Relaxed crystal structures

BaLa5AlSiN2 (P4/mmm), relaxed in r2SCAN:
{"group": "P4/mmm", "cell": {"a": 5.071, "c": 10.484}, "sites": [["Ba", "1c", 0.5, 0.5, 0], ["Al", "1a", 0, 0, 0], ["La", "4i", 0, 0.5, 0.2558], ["N", "2h", 0.5, 0.5, 0.267], ["La", "1d", 0.5, 0.5, 0.5], ["Si", "1b", 0, 0, 0.5]]}

BaLa5AlSnN2 (P4/mmm), relaxed in r2SCAN:
{"group": "P4/mmm", "cell": {"a": 5.113, "c": 10.569}, "sites": [["Ba", "1c", 0.5, 0.5, 0], ["Al", "1a", 0, 0, 0], ["La", "4i", 0, 0.5, 0.2491], ["N", "2h", 0.5, 0.5, 0.2664], ["La", "1d", 0.5, 0.5, 0.5], ["Sn", "1b", 0, 0, 0.5]]}

BaLa4Al3Si7 (P-6m2), relaxed in r2SCAN:
{"group": "P-6m2", "cell": {"a": 4.202, "c": 22.919}, "sites": [["Ba", "1a", 0, 0, 0], ["La", "2g", 0, 0, 0.2051], ["La", "2g", 0, 0, 0.4017], ["Si", "2h", "1/3", "2/3", 0.1055], ["Si", "2i", "2/3", "1/3", 0.1122], ["Si", "2h", "1/3", "2/3", 0.3039], ["Al", "2i", "2/3", "1/3", 0.3038], ["Al", "1d", "1/3", "2/3", 0.5], ["Si", "1f", "2/3", "1/3", 0.5]]}

BaLa4Al3Si7 (P-6m2), relaxed in PBEsol:
{"group": "P-6m2", "cell": {"a": 4.19, "c": 22.181}, "sites": [["Ba", "1a", 0, 0, 0], ["La", "2g", 0, 0, 0.2048], ["La", "2g", 0, 0, 0.4016], ["Si", "2h", "1/3", "2/3", 0.1071], ["Si", "2i", "2/3", "1/3", 0.1107], ["Si", "2h", "1/3", "2/3", 0.3041], ["Al", "2i", "2/3", "1/3", 0.3034], ["Al", "1d", "1/3", "2/3", 0.5], ["Si", "1f", "2/3", "1/3", 0.5]]}

CsLa4Al2Si8 (P-3m1), relaxed in r2SCAN:
{"group": "P-3m1", "cell": {"a": 4.126, "c": 24.531}, "sites": [["Cs", "1a", 0, 0, 0], ["La", "2c", 0, 0, 0.2243], ["La", "2c", 0, 0, 0.4131], ["Si", "2d", "1/3", "2/3", 0.1137], ["Si", "2d", "2/3", "1/3", 0.1398], ["Si", "2d", "1/3", "2/3", 0.3123], ["Al", "2d", "2/3", "1/3", 0.3213], ["Si", "2d", "1/3", "2/3", 0.4986]]}

CsY3Al4Te2 (P-6m2), relaxed in r2SCAN:
{"group": "P-6m2", "cell": {"a": 4.406, "c": 17.169}, "sites": [["Cs", "1e", "2/3", "1/3", 0], ["Te", "2h", "1/3", "2/3", 0.1626], ["Y", "2g", 0, 0, 0.2626], ["Al", "2h", "1/3", "2/3", 0.3978], ["Al", "2i", "2/3", "1/3", 0.3776], ["Y", "1b", 0, 0, 0.5]]}

KY2Th6Al14Te2 (R-3m), relaxed in r2SCAN:
{"group": "R-3m", "cell": {"a": 4.397, "c": 113.104}, "sites": [["K", "3a", 0, 0, 0], ["Te", "6c", 0, 0, 0.3121], ["Y", "6c", 0, 0, 0.3698], ["Th", "6c", 0, 0, 0.4072], ["Th", "6c", 0, 0, 0.4443], ["Th", "6c", 0, 0, 0.4815], ["Al", "6c", 0, 0, 0.0548], ["Al", "6c", 0, 0, 0.2773], ["Al", "6c", 0, 0, 0.0924], ["Al", "6c", 0, 0, 0.2409], ["Al", "6c", 0, 0, 0.1295], ["Al", "6c", 0, 0, 0.2037], ["Al", "6c", 0, 0, 0.1666]]}

RbY2Th6Al14Te2 (R-3m), relaxed in r2SCAN:
{"group": "R-3m", "cell": {"a": 4.4, "c": 114.141}, "sites": [["Rb", "3a", 0, 0, 0], ["Te", "6c", 0, 0, 0.3107], ["Y", "6c", 0, 0, 0.3711], ["Th", "6c", 0, 0, 0.4081], ["Th", "6c", 0, 0, 0.4449], ["Th", "6c", 0, 0, 0.4817], ["Al", "6c", 0, 0, 0.0558], ["Al", "6c", 0, 0, 0.2762], ["Al", "6c", 0, 0, 0.0931], ["Al", "6c", 0, 0, 0.2401], ["Al", "6c", 0, 0, 0.1299], ["Al", "6c", 0, 0, 0.2034], ["Al", "6c", 0, 0, 0.1666]]}

KY2Th6Al14Te2 (P-6m2), relaxed in r2SCAN:
{"group": "P-6m2", "cell": {"a": 4.397, "c": 37.737}, "sites": [["K", "1e", "2/3", "1/3", 0], ["Te", "2h", "1/3", "2/3", 0.064], ["Y", "2g", 0, 0, 0.1099], ["Th", "2g", 0, 0, 0.2218], ["Th", "2g", 0, 0, 0.3331], ["Th", "2g", 0, 0, 0.4445], ["Al", "2i", "2/3", "1/3", 0.1646], ["Al", "2h", "1/3", "2/3", 0.1685], ["Al", "2i", "2/3", "1/3", 0.2775], ["Al", "2h", "1/3", "2/3", 0.2776], ["Al", "2i", "2/3", "1/3", 0.3887], ["Al", "2h", "1/3", "2/3", 0.3888], ["Al", "1d", "1/3", "2/3", 0.5], ["Al", "1f", "2/3", "1/3", 0.5]]}
